Relaxed structures: P63/mcm Ti5Si3(0001) on Cmcm Al2TiO5(011)

2 cells of Ti5Si3(0001) on 2 of Al2TiO5(011), with [11-20] along [100]; the film is strained by +4.1% and −3.5% in the plane and −0.1% along its normal. The learned potential PET-MAD placed the film on the substrate, for up to three pairs of terminations. DFT then relaxed up to 6 Å on each side of the interface, with the rest of the substrate held and the rest of the film rigid, and the same atoms of each slab alone.

The interface (48 Al, 120 O, 30 Si and 74 Ti atoms), relaxed in r2SCAN+rVV10:
272
Lattice="7.1802 0 0 0 13.4145 0 0 0 48" pbc="T T F"
O 1.794 4.045 7.301
O 5.385 4.045 7.301
O 3.587 6.418 7.644
O 7.177 6.418 7.644
Ti 3.589 4.654 7.801
Ti 7.179 4.654 7.801
Al 1.795 2.239 8.031
Al 5.385 2.239 8.031
O 0 2.455 8.049
O 3.59 2.455 8.049
O 1.794 0.435 8.217
O 5.384 0.435 8.217
Al 3.589 7.832 8.718
Al 7.179 7.832 8.718
O 3.589 9.707 8.769
O 7.179 9.707 8.769
O 1.793 8.042 8.996
O 5.383 8.042 8.996
Al 1.794 9.977 9.317
Al 5.384 9.977 9.317
O 3.589 4.511 9.586
O 7.179 4.511 9.586
Ti 1.794 0.113 9.929
Ti 5.384 0.113 9.929
O 1.795 2.381 9.885
O 5.385 2.381 9.885
O 1.794 11.673 9.992
O 5.384 11.673 9.992
Al -0.001 2.61 10.123
Al 3.59 2.61 10.123
O 0 0.663 10.563
O 3.59 0.663 10.563
O 0 7.181 10.575
O 3.59 7.181 10.575
Ti 1.796 7.689 11.114
Ti 5.386 7.689 11.114
O 1.794 9.512 11.111
O 5.384 9.512 11.111
Al 0 5.22 11.248
Al 3.59 5.22 11.248
O 1.795 5.596 11.467
O 5.385 5.596 11.467
O 0 3.41 11.741
O 3.59 3.41 11.741
Al 1.795 11.203 11.879
Al 5.385 11.203 11.879
O 1.794 13.104 12.216
O 5.384 13.104 12.216
O 0 11.371 12.29
O 3.59 11.371 12.29
Al 3.589 13.339 12.619
Al 7.179 13.339 12.619
O 1.795 7.673 12.908
O 5.385 7.673 12.908
O 0 5.478 13.179
O 3.59 5.478 13.179
Al 1.795 5.852 13.425
Al 5.385 5.852 13.425
O 0 1.543 13.505
O 3.59 1.543 13.505
Ti 0 3.376 13.555
Ti 3.59 3.376 13.555
O 1.795 10.405 13.887
O 5.385 10.405 13.887
O 1.795 3.897 14.094
O 5.385 3.897 14.094
Ti 0 10.926 14.426
Ti 3.59 10.926 14.426
O 0 12.759 14.476
O 3.59 12.759 14.476
Al 1.795 8.45 14.556
Al 5.385 8.45 14.556
O 0 8.825 14.801
O 3.59 8.825 14.801
O 1.795 6.629 15.073
O 5.385 6.629 15.073
Al 0 0.966 15.307
Al 3.59 0.966 15.307
O 0 2.931 15.643
O 3.59 2.931 15.643
O 1.795 1.199 15.69
O 5.385 1.199 15.69
Al 1.795 3.164 16.025
Al 5.385 3.164 16.025
O 0 10.915 16.26
O 3.59 10.915 16.26
O 1.795 8.72 16.531
O 5.385 8.72 16.531
Al 0 9.095 16.777
Al 3.59 9.095 16.777
O 1.795 4.785 16.857
O 5.385 4.785 16.857
Ti 1.795 6.619 16.906
Ti 5.385 6.619 16.906
O 0 0.233 17.239
O 3.59 0.233 17.239
O 0 7.14 17.445
O 3.59 7.14 17.445
Ti 1.795 0.754 17.778
Ti 5.385 0.754 17.778
O 1.795 2.587 17.828
O 5.385 2.587 17.828
Al 0 11.693 17.908
Al 3.59 11.693 17.908
O 1.795 12.067 18.153
O 5.385 12.067 18.153
O 0 9.872 18.424
O 3.59 9.872 18.424
Al 1.795 4.209 18.659
Al 5.385 4.209 18.659
O 0 4.442 19.042
O 3.59 4.442 19.042
O 1.795 6.174 18.994
O 5.385 6.174 18.994
Al 0 6.407 19.377
Al 3.59 6.407 19.377
O 1.795 0.744 19.612
O 5.385 0.744 19.612
O 0 11.963 19.883
O 3.59 11.963 19.883
Al 1.795 12.337 20.128
Al 5.385 12.337 20.128
O 0 8.028 20.208
O 3.59 8.028 20.208
Ti 0 9.861 20.258
Ti 3.59 9.861 20.258
O 1.795 3.476 20.591
O 5.385 3.476 20.591
O 1.795 10.383 20.797
O 5.385 10.383 20.797
Ti 0 3.997 21.13
Ti 3.59 3.997 21.13
O 0 5.83 21.18
O 3.59 5.83 21.18
Al 1.795 1.521 21.259
Al 5.385 1.521 21.259
O 0 1.895 21.505
O 3.59 1.895 21.505
O 1.777 13.107 21.765
O 5.388 13.112 21.767
Al 3.584 7.448 22.03
Al 0.028 7.447 22.054
O 1.819 7.692 22.437
O 3.595 9.421 22.38
O 7.175 9.397 22.375
O 5.383 7.662 22.458
Al 1.791 9.6 22.787
Al 5.386 9.612 22.778
O 0.023 3.955 22.953
O 3.572 4.007 22.966
O 1.79 1.769 23.216
O 5.381 1.784 23.242
Al 3.578 2.18 23.437
Al 0.007 2.167 23.532
O 1.726 11.272 23.57
O 5.399 11.264 23.562
Ti 1.741 13.106 23.567
Ti 5.377 13.111 23.574
O 0.036 6.729 24.017
O 3.553 0.131 24.096
O 3.612 6.659 24.076
O 7.153 0.224 24.182
Al 0.062 4.721 24.541
Ti 5.417 7.208 24.558
O 1.761 9.1 24.63
O 5.362 9.068 24.636
Al 3.585 4.723 24.661
Ti 1.841 7.251 24.724
O 5.498 5.051 24.907
O 1.75 5.13 24.984
O 3.578 2.867 25.073
O 0.139 2.937 25.186
Al 5.341 10.747 25.34
Al 1.721 10.754 25.36
O 1.715 12.685 25.743
O 5.339 12.691 25.68
O 3.534 11 25.812
O 7.115 10.985 25.903
Al 3.545 12.832 25.867
Al 7.098 12.851 26.042
O 5.462 7.053 26.407
O 3.619 4.934 26.539
O 1.998 7.202 26.488
Al 5.418 5.205 26.806
O 3.433 0.829 26.901
Ti 3.777 2.708 26.892
Al 1.911 5.464 26.963
Ti 0.092 2.898 27.096
O 0.1 5.015 27.092
O 7.07 0.825 27.239
O 5.456 3.368 27.188
O 2.035 3.115 27.502
Ti 1.798 1.059 28.048
Ti 5.277 7.759 28.153
Ti 6.338 0.472 29.217
Si 3.916 9.616 29.277
Ti 0.088 5.484 29.367
Si 4.572 5.6 29.426
Si 0.267 8.14 29.417
Si 1.019 12.165 29.439
Ti 2.539 3.808 29.457
Ti 2.603 7.194 29.461
Ti 6.239 10.525 29.532
Si 3.973 1.39 29.6
Si 0.287 2.773 29.744
Ti 3.699 12.209 29.695
Ti 5.216 3.375 30.496
Ti 1.74 9.969 30.519
Ti 1.75 0.912 30.663
Ti 5.237 7.754 30.724
Si 6.678 1.461 31.815
Si 3.116 2.842 31.913
Ti 3.369 5.5 31.947
Si 6.016 5.494 31.887
Si 6.703 9.567 31.944
Ti 6.957 12.211 31.933
Ti 4.362 0.455 32.041
Ti 0.78 3.821 32.033
Ti 0.741 7.191 31.965
Si 3.05 8.133 31.981
Ti 4.339 10.472 31.951
Si 2.425 12.173 32.002
Ti 1.68 1.004 33.217
Ti 5.303 3.292 33.197
Ti 5.287 7.697 33.226
Ti 1.694 10.001 33.228
Ti 6.224 0.484 34.505
Si 3.902 1.429 34.504
Si 0.311 2.861 34.506
Ti 2.637 3.804 34.506
Ti 0.017 5.499 34.506
Si 4.545 5.499 34.506
Ti 2.634 7.191 34.505
Si 0.312 8.136 34.504
Si 3.901 9.569 34.506
Ti 6.227 10.512 34.506
Si 0.954 12.206 34.506
Ti 3.607 12.206 34.506
Ti 1.692 1 35.78
Ti 5.282 3.292 35.777
Ti 5.282 7.708 35.78
Ti 1.691 9.999 35.777
Ti 4.326 0.498 37.038
Si 6.646 1.435 37.016
Si 3.096 2.873 37.038
Ti 3.324 5.503 37.042
Si 6.003 5.478 37.032
Ti 0.736 7.205 37.038
Si 3.056 8.142 37.016
Si 6.686 9.58 37.038
Si 2.413 12.185 37.032
Ti 6.914 12.21 37.042
Ti 0.739 3.771 37.069
Ti 4.329 10.478 37.069
Ti 1.686 1.009 38.315
Ti 5.276 7.716 38.315
Ti 5.296 3.259 38.471
Ti 1.706 9.966 38.471
Ti 6.223 0.44 39.41
Ti 2.615 3.802 39.441
Ti 0.062 5.498 39.359
Ti 2.633 7.148 39.41
Ti 6.205 10.509 39.441
Ti 3.653 12.205 39.359
Si 4.582 5.513 39.553
Si 0.992 12.22 39.553
Si 3.88 1.394 39.654
Si 0.316 2.831 39.705
Si 0.289 8.101 39.654
Si 3.906 9.539 39.705
Ti 1.667 0.956 40.791
Ti 5.257 7.663 40.791

The strained slab of P63/mcm Ti5Si3(0001) alone (30 Si and 50 Ti atoms), relaxed in r2SCAN+rVV10:
80
Lattice="7.1802 0 0 0 13.4145 0 0 0 25.6" pbc="T T F"
Ti 1.666 0.97 6.486
Ti 5.256 7.677 6.486
Si 0.31 2.862 7.549
Si 3.9 9.569 7.549
Si 3.892 1.376 7.62
Si 0.302 8.083 7.62
Si 4.514 5.495 7.679
Si 0.924 12.202 7.679
Ti 6.248 0.504 7.87
Ti 2.647 3.728 7.872
Ti 0.023 5.495 7.934
Ti 2.658 7.211 7.87
Ti 6.238 10.435 7.872
Ti 3.614 12.202 7.934
Ti 5.291 3.273 8.799
Ti 1.701 9.98 8.799
Ti 1.672 0.99 8.962
Ti 5.262 7.697 8.962
Ti 4.316 0.487 10.242
Ti 0.73 3.752 10.204
Ti 3.34 5.49 10.243
Ti 0.726 7.194 10.242
Ti 4.32 10.459 10.204
Ti 6.93 12.197 10.243
Si 6.641 1.425 10.287
Si 3.095 2.849 10.267
Si 5.998 5.469 10.273
Si 3.051 8.132 10.287
Si 6.685 9.557 10.266
Si 2.408 12.176 10.273
Ti 1.685 0.981 11.515
Ti 5.282 3.288 11.525
Ti 5.275 7.688 11.515
Ti 1.692 9.996 11.525
Ti 6.214 0.473 12.8
Si 3.893 1.419 12.8
Si 0.302 2.851 12.802
Ti 2.627 3.794 12.801
Ti 0.007 5.488 12.802
Si 4.535 5.489 12.801
Ti 2.624 7.181 12.8
Si 0.303 8.126 12.8
Si 3.892 9.558 12.802
Ti 6.217 10.501 12.801
Si 0.945 12.196 12.801
Ti 3.597 12.196 12.802
Ti 1.682 0.99 14.075
Ti 5.272 3.281 14.073
Ti 5.272 7.697 14.075
Ti 1.682 9.988 14.073
Ti 4.316 0.487 15.333
Si 6.637 1.425 15.311
Si 3.087 2.862 15.334
Ti 3.315 5.492 15.338
Si 5.994 5.467 15.328
Ti 0.726 7.194 15.333
Si 3.047 8.132 15.311
Si 6.677 9.569 15.334
Si 2.404 12.174 15.328
Ti 6.905 12.2 15.338
Ti 0.729 3.76 15.364
Ti 4.32 10.468 15.364
Ti 1.676 0.999 16.611
Ti 5.266 7.706 16.611
Ti 5.287 3.249 16.766
Ti 1.696 9.956 16.766
Ti 6.214 0.43 17.705
Ti 2.605 3.791 17.736
Ti 0.053 5.487 17.654
Ti 2.624 7.137 17.705
Ti 6.195 10.498 17.736
Ti 3.643 12.194 17.654
Si 4.572 5.502 17.848
Si 0.982 12.209 17.848
Si 3.87 1.383 17.949
Si 0.28 8.09 17.949
Si 0.307 2.821 18
Si 3.897 9.528 18
Ti 1.658 0.945 19.086
Ti 5.248 7.652 19.086

The interface (48 Al, 120 O, 30 Si and 74 Ti atoms), relaxed in r2SCAN+rVV10:
272
Lattice="7.1802 0 0 0 13.4145 0 0 0 46.08" pbc="T T F"
O 1.794 4.045 6.782
O 5.385 4.045 6.782
O 3.587 6.418 7.125
O 7.177 6.418 7.125
Ti 3.589 4.654 7.282
Ti 7.179 4.654 7.282
Al 1.795 2.239 7.512
Al 5.385 2.239 7.512
O 0 2.455 7.53
O 3.59 2.455 7.53
O 1.794 0.435 7.698
O 5.384 0.435 7.698
Al 3.589 7.832 8.199
Al 7.179 7.832 8.199
O 3.589 9.707 8.249
O 7.179 9.707 8.249
O 1.793 8.042 8.477
O 5.383 8.042 8.477
Al 1.794 9.977 8.798
Al 5.384 9.977 8.798
O 3.589 4.511 9.066
O 7.179 4.511 9.066
Ti 1.794 0.113 9.41
Ti 5.384 0.113 9.41
O 1.795 2.381 9.366
O 5.385 2.381 9.366
O 1.794 11.673 9.473
O 5.384 11.673 9.473
Al -0.001 2.61 9.604
Al 3.59 2.61 9.604
O 0 0.663 10.044
O 3.59 0.663 10.044
O 0 7.181 10.056
O 3.59 7.181 10.056
Ti 1.796 7.689 10.595
Ti 5.386 7.689 10.595
O 1.794 9.512 10.591
O 5.384 9.512 10.591
Al 0 5.22 10.729
Al 3.59 5.22 10.729
O 1.795 5.596 10.947
O 5.385 5.596 10.947
O 0 3.41 11.222
O 3.59 3.41 11.222
Al 1.795 11.203 11.36
Al 5.385 11.203 11.36
O 1.794 13.104 11.697
O 5.384 13.104 11.697
O 0 11.371 11.771
O 3.59 11.371 11.771
Al 3.589 13.339 12.1
Al 7.179 13.339 12.1
O 1.795 7.673 12.389
O 5.385 7.673 12.389
O 0 5.478 12.66
O 3.59 5.478 12.66
Al 1.795 5.852 12.906
Al 5.385 5.852 12.906
O 0 1.543 12.986
O 3.59 1.543 12.986
Ti 0 3.376 13.036
Ti 3.59 3.376 13.036
O 1.795 10.405 13.368
O 5.385 10.405 13.368
O 1.795 3.897 13.575
O 5.385 3.897 13.575
Ti 0 10.926 13.907
Ti 3.59 10.926 13.907
Al 1.795 8.45 14.037
Al 5.385 8.45 14.037
O 0 12.759 13.957
O 3.59 12.759 13.957
O 0 8.825 14.282
O 3.59 8.825 14.282
O 1.795 6.629 14.553
O 5.385 6.629 14.553
Al 0 0.966 14.788
Al 3.59 0.966 14.788
O 0 2.931 15.124
O 3.59 2.931 15.124
O 1.795 1.199 15.171
O 5.385 1.199 15.171
Al 1.795 3.164 15.506
Al 5.385 3.164 15.506
O 0 10.915 15.741
O 3.59 10.915 15.741
O 1.795 8.72 16.012
O 5.385 8.72 16.012
O 1.795 4.785 16.337
O 5.385 4.785 16.337
Al 0 9.095 16.258
Al 3.59 9.095 16.258
Ti 1.795 6.619 16.387
Ti 5.385 6.619 16.387
O 0 0.233 16.72
O 3.59 0.233 16.72
O 0 7.14 16.926
O 3.59 7.14 16.926
Ti 1.795 0.754 17.259
Ti 5.385 0.754 17.259
O 1.795 2.587 17.309
O 5.385 2.587 17.309
Al 0 11.693 17.388
Al 3.59 11.693 17.388
O 1.795 12.067 17.634
O 5.385 12.067 17.634
O 0 9.872 17.905
O 3.59 9.872 17.905
Al 1.795 4.209 18.14
Al 5.385 4.209 18.14
O 0 4.442 18.523
O 3.59 4.442 18.523
O 1.795 6.174 18.475
O 5.385 6.174 18.475
Al 0 6.407 18.858
Al 3.59 6.407 18.858
O 1.795 0.744 19.092
O 5.385 0.744 19.092
O 0 11.963 19.364
O 3.59 11.963 19.364
Al 1.795 12.337 19.609
Al 5.385 12.337 19.609
O 0 8.028 19.689
O 3.59 8.028 19.689
Ti 0 9.861 19.739
Ti 3.59 9.861 19.739
O 1.795 3.476 20.071
O 5.385 3.476 20.071
O 1.795 10.383 20.278
O 5.385 10.383 20.278
Ti 0 3.997 20.611
Ti 3.59 3.997 20.611
Al 1.795 1.521 20.74
Al 5.385 1.521 20.74
O 0 5.83 20.66
O 3.59 5.83 20.66
O 0 1.895 20.986
O 3.59 1.895 20.986
O 1.824 13.107 21.233
O 5.369 13.101 21.231
Al 3.582 7.43 21.537
Al 7.168 7.452 21.513
O 3.586 9.371 21.843
O 5.392 7.674 21.947
O 7.178 9.427 21.873
O 1.766 7.67 21.951
Al 1.804 9.616 22.242
Al 5.371 9.593 22.251
O 3.573 3.966 22.463
O 7.173 4.002 22.454
O 1.788 1.78 22.723
O 5.396 1.775 22.712
Al 7.178 2.203 22.944
Al 3.594 2.183 23.019
O 5.287 11.231 23.034
O 1.931 11.257 23.04
Ti 1.869 13.121 23.027
Ti 5.366 13.1 23.021
O 0.023 0.089 23.511
O 3.564 6.705 23.47
O 7.148 6.725 23.639
O 3.624 0.268 23.659
Al 3.535 4.657 24.126
Al 7.138 4.736 24.115
Ti 5.315 7.23 24.14
Ti 1.805 7.265 24.103
O 1.857 9.1 24.109
O 5.34 9.077 24.143
O 1.759 5.093 24.375
O 5.326 5.058 24.385
O 7.097 2.894 24.623
O 3.538 2.88 24.7
Al 1.855 10.747 24.815
Al 5.409 10.73 24.814
O 5.385 12.599 25.091
O 1.898 12.66 25.123
O 0.049 10.94 25.213
Al 0.047 12.728 25.167
Al 3.661 13.04 25.489
O 3.607 10.96 25.67
O 2.112 7.19 25.943
O 4.996 7.094 25.956
O 7.15 5.176 26.089
O 3.478 4.963 26.182
Al 5.308 5.287 26.231
Al 1.743 5.454 26.215
O 0.044 0.576 26.324
Ti 6.939 2.399 26.424
O 3.958 0.934 26.66
Ti 3.466 2.832 26.683
O 1.523 2.964 27.039
O 5.363 3.564 26.999
Ti 3.604 6.998 27.518
Ti 3.48 10.919 27.742
Ti 0.025 4.323 27.978
Ti 7.146 13.306 28.061
Ti 4.428 0.548 28.634
Si 5.738 6.261 29.035
Si 5.685 11.467 29.013
Si 2.28 4.898 29.093
Si 2.779 8.889 29.091
Si 2.204 12.875 29.121
Ti 1.921 2.243 29.204
Ti 4.59 3.798 29.209
Si 6.48 2.054 29.294
Ti 0.937 7.115 29.276
Ti 0.909 10.615 29.323
Ti 5.403 8.855 29.367
Ti 0.012 4.366 30.443
Ti 3.58 6.706 30.37
Ti 3.574 11.02 30.443
Ti 7.16 13.289 30.514
Ti 2.631 0.43 31.724
Si 0.736 2.14 31.695
Ti 5.242 2.147 31.74
Ti 2.643 3.843 31.74
Si 4.953 4.79 31.699
Si 1.389 6.221 31.719
Ti 6.221 7.135 31.69
Ti 1.666 8.839 31.703
Ti 6.202 10.56 31.713
Si 4.94 12.903 31.719
Si 4.315 8.841 31.765
Si 1.374 11.457 31.777
Ti 7.166 4.345 32.979
Ti 3.578 6.643 32.992
Ti 3.578 11.044 33.009
Ti 7.157 13.362 32.995
Ti 4.514 0.449 34.267
Ti 1.898 2.142 34.269
Si 6.425 2.142 34.268
Ti 4.517 3.836 34.268
Si 2.192 4.779 34.269
Si 5.783 6.212 34.267
Ti 0.924 7.157 34.267
Si 2.835 8.849 34.268
Ti 5.488 8.849 34.269
Ti 0.927 10.543 34.268
Si 5.782 11.487 34.269
Si 2.193 12.919 34.267
Ti 7.162 4.35 35.547
Ti 3.572 6.639 35.547
Ti 3.572 11.057 35.547
Ti 7.162 13.346 35.547
Ti 2.614 0.434 36.78
Si 0.679 2.142 36.828
Ti 5.176 2.14 36.765
Ti 2.614 3.846 36.781
Si 4.959 4.777 36.812
Si 1.37 6.211 36.81
Ti 6.204 7.142 36.78
Ti 1.585 8.848 36.765
Si 4.269 8.849 36.828
Ti 6.204 10.553 36.781
Si 1.369 11.484 36.812
Si 4.96 12.919 36.81
Ti 7.168 4.391 38.233
Ti 3.577 6.599 38.233
Ti 3.577 11.098 38.233
Ti 7.167 13.306 38.233
Ti 1.977 2.144 39.121
Ti 5.567 8.851 39.121
Ti 4.51 0.47 39.216
Si 6.438 2.142 39.183
Ti 4.511 3.819 39.22
Ti 0.919 7.177 39.216
Si 2.848 8.85 39.183
Ti 0.921 10.526 39.22
Si 2.206 4.723 39.34
Si 5.795 6.269 39.339
Si 5.796 11.431 39.34
Si 2.205 12.976 39.339

The strained slab of P63/mcm Ti5Si3(0001) alone (30 Si and 50 Ti atoms), relaxed in r2SCAN+rVV10:
80
Lattice="7.1802 0 0 0 13.4145 0 0 0 25.6" pbc="T T F"
Ti 7.106 4.418 7.061
Ti 3.516 6.589 7.061
Ti 3.517 11.125 7.061
Ti 7.105 13.297 7.061
Si 6.422 2.15 8.167
Si 2.17 4.772 8.24
Si 5.761 6.235 8.238
Si 2.833 8.857 8.167
Si 5.761 11.479 8.24
Si 2.17 12.942 8.238
Ti 4.537 0.411 8.468
Ti 4.537 3.889 8.468
Ti 0.947 7.119 8.468
Ti 0.947 10.596 8.468
Ti 1.868 2.15 8.578
Ti 5.459 8.857 8.578
Ti 7.155 4.333 9.566
Ti 3.565 6.673 9.566
Ti 3.565 11.041 9.566
Ti 7.155 13.381 9.566
Ti 2.615 0.437 10.878
Si 0.715 2.15 10.944
Ti 5.236 2.15 10.851
Ti 2.615 3.862 10.879
Si 4.949 4.785 10.903
Si 1.359 6.221 10.902
Ti 6.205 7.144 10.878
Ti 1.646 8.857 10.851
Si 4.305 8.857 10.944
Ti 6.205 10.569 10.879
Si 1.359 11.493 10.903
Si 4.949 12.928 10.902
Ti 7.153 4.354 12.154
Ti 3.562 6.653 12.154
Ti 3.562 11.061 12.154
Ti 7.152 13.36 12.154
Ti 4.502 0.457 13.436
Ti 1.885 2.15 13.437
Si 6.413 2.15 13.437
Ti 4.505 3.844 13.437
Si 2.179 4.787 13.438
Si 5.77 6.22 13.435
Ti 0.912 7.165 13.436
Si 2.823 8.857 13.437
Ti 5.475 8.857 13.437
Ti 0.915 10.551 13.437
Si 5.769 11.495 13.438
Si 2.18 12.927 13.435
Ti 7.15 4.358 14.716
Ti 3.56 6.647 14.716
Ti 3.559 11.065 14.716
Ti 7.15 13.354 14.716
Ti 2.602 0.442 15.949
Ti 5.163 2.148 15.934
Ti 2.601 3.854 15.95
Ti 6.192 7.149 15.949
Ti 1.573 8.855 15.934
Ti 6.191 10.561 15.95
Si 0.666 2.15 15.997
Si 4.947 4.785 15.981
Si 1.357 6.219 15.979
Si 4.256 8.857 15.997
Si 1.357 11.492 15.981
Si 4.947 12.927 15.979
Ti 7.155 4.399 17.402
Ti 3.564 6.607 17.402
Ti 3.565 11.106 17.402
Ti 7.154 13.314 17.402
Ti 1.964 2.152 18.29
Ti 5.555 8.859 18.29
Ti 4.497 0.478 18.384
Si 6.426 2.15 18.352
Ti 4.499 3.827 18.388
Ti 0.907 7.185 18.384
Si 2.835 8.857 18.352
Ti 0.909 10.534 18.388
Si 2.193 4.731 18.509
Si 5.782 6.277 18.508
Si 5.783 11.439 18.509
Si 2.192 12.984 18.508
